Relaxed structures: Fm-3m Al(100) on P4/mmm SrNb4O6(001)

2 cells of Al(100) on 1 of SrNb4O6(001), with [010] along [100]; the film is strained by +4.6% and +4.6% in the plane and −4.3% along its normal. The learned potential PET-MAD placed the film on the substrate, for up to three pairs of terminations. DFT then relaxed up to 6 Å on each side of the interface, with the rest of the substrate held and the rest of the film rigid, and the same atoms of each slab alone.

The interface (12 Al, 8 Nb, 12 O and 2 Sr atoms), relaxed in r2SCAN+rVV10:
34
Lattice="4.162 0 0 0 4.162 0 0 0 40.32" pbc="T T F"
O 2.052 2.064 7.262
Sr 0.02 0.005 7.613
Nb 2.083 2.08 9.203
O 4.159 2.083 9.203
O 2.088 4.158 9.202
O 2.071 2.074 11.153
Sr 0.006 0.004 11.379
O 2.081 0 13.093
O 0 2.081 13.093
Nb 2.081 2.081 13.271
Nb 2.081 0 15.218
Nb 0 2.081 15.218
O 0 0 15.309
O 2.08 0.001 17.345
O 0.001 2.083 17.345
Nb 2.082 2.081 17.363
O 0.002 0.001 19.388
Nb 2.083 0.001 19.459
Nb 0.002 2.082 19.459
Nb 2.084 2.083 21.452
O 2.083 0.002 21.57
O 0.003 2.081 21.57
Al 2.086 0.003 23.496
Al 0.005 2.084 23.497
Al 0.007 0.004 25.328
Al 2.088 2.085 25.402
Al 2.089 0.005 27.224
Al 0.008 2.086 27.224
Al 0.009 0.005 29.165
Al 2.09 2.086 29.165
Al 2.091 0.004 31.095
Al 0.01 2.084 31.095
Al 0.008 0.003 33.045
Al 2.089 2.084 33.045

The strained slab of Fm-3m Al(100) alone (12 Al atoms), relaxed in r2SCAN+rVV10:
12
Lattice="4.162 0 0 0 4.162 0 0 0 23.04" pbc="T T F"
Al 2.095 0.009 6.657
Al 0.014 2.09 6.657
Al 0.014 0.009 8.625
Al 2.095 2.09 8.625
Al 2.095 0.01 10.516
Al 0.014 2.091 10.516
Al 0.013 0.011 12.492
Al 2.094 2.092 12.492
Al 2.096 0.009 14.421
Al 0.015 2.09 14.421
Al 0.013 0.009 16.371
Al 2.094 2.09 16.371

The interface (12 Al, 8 Nb, 12 O and 2 Sr atoms), relaxed in r2SCAN+rVV10:
34
Lattice="4.162 0 0 0 4.162 0 0 0 40.32" pbc="T T F"
O 2.076 0.003 6.637
O 4.161 2.082 6.64
Nb 2.085 2.088 6.767
Nb 4.161 2.081 8.675
Nb 2.083 4.154 8.675
O 0.001 0.001 8.846
O 2.081 0 10.872
O 0 2.081 10.872
Nb 2.081 2.081 10.872
O 0 0 12.908
Nb 2.081 0 13
Nb 0 2.081 13
Nb 2.081 2.081 14.946
O 2.081 0 15.124
O 0 2.081 15.124
O 2.075 2.155 17.035
Sr 0.013 4.022 16.998
O 0.003 1.967 18.949
O 2.09 4.129 18.915
Nb 2.094 1.922 18.991
O 2.079 2.259 20.831
Sr 0.008 3.758 20.983
Al 0.011 1.731 23.999
Al 2.093 3.826 24.011
Al 2.093 1.744 25.981
Al 0.012 3.823 25.991
Al 0.012 1.736 27.923
Al 2.093 3.818 27.923
Al 2.093 1.735 30.012
Al 0.012 3.816 30.012
Al 0.013 1.733 31.941
Al 2.094 3.814 31.941
Al 2.093 1.733 33.891
Al 0.012 3.814 33.891

The slab of P4/mmm SrNb4O6(001) alone (8 Nb, 12 O and 2 Sr atoms), relaxed in r2SCAN+rVV10:
22
Lattice="4.162 0 0 0 4.162 0 0 0 28" pbc="T T F"
O 2.076 0.003 6.848
O 4.161 2.082 6.85
Nb 2.085 2.088 6.977
Nb 4.161 2.081 8.886
Nb 2.083 4.154 8.886
O 0.001 0.001 9.057
O 2.081 0 11.083
O 0 2.081 11.083
Nb 2.081 2.081 11.083
O 0 0 13.119
Nb 2.081 0 13.21
Nb 0 2.081 13.21
Nb 2.081 2.081 15.157
O 2.081 0 15.335
O 0 2.081 15.335
Sr 0 4.131 17.03
O 2.082 2.101 17.283
O 0.003 1.965 19.234
Nb 2.087 1.976 19.219
O 2.087 4.123 19.213
Sr 0.009 3.954 20.835
O 2.079 2.217 21.143
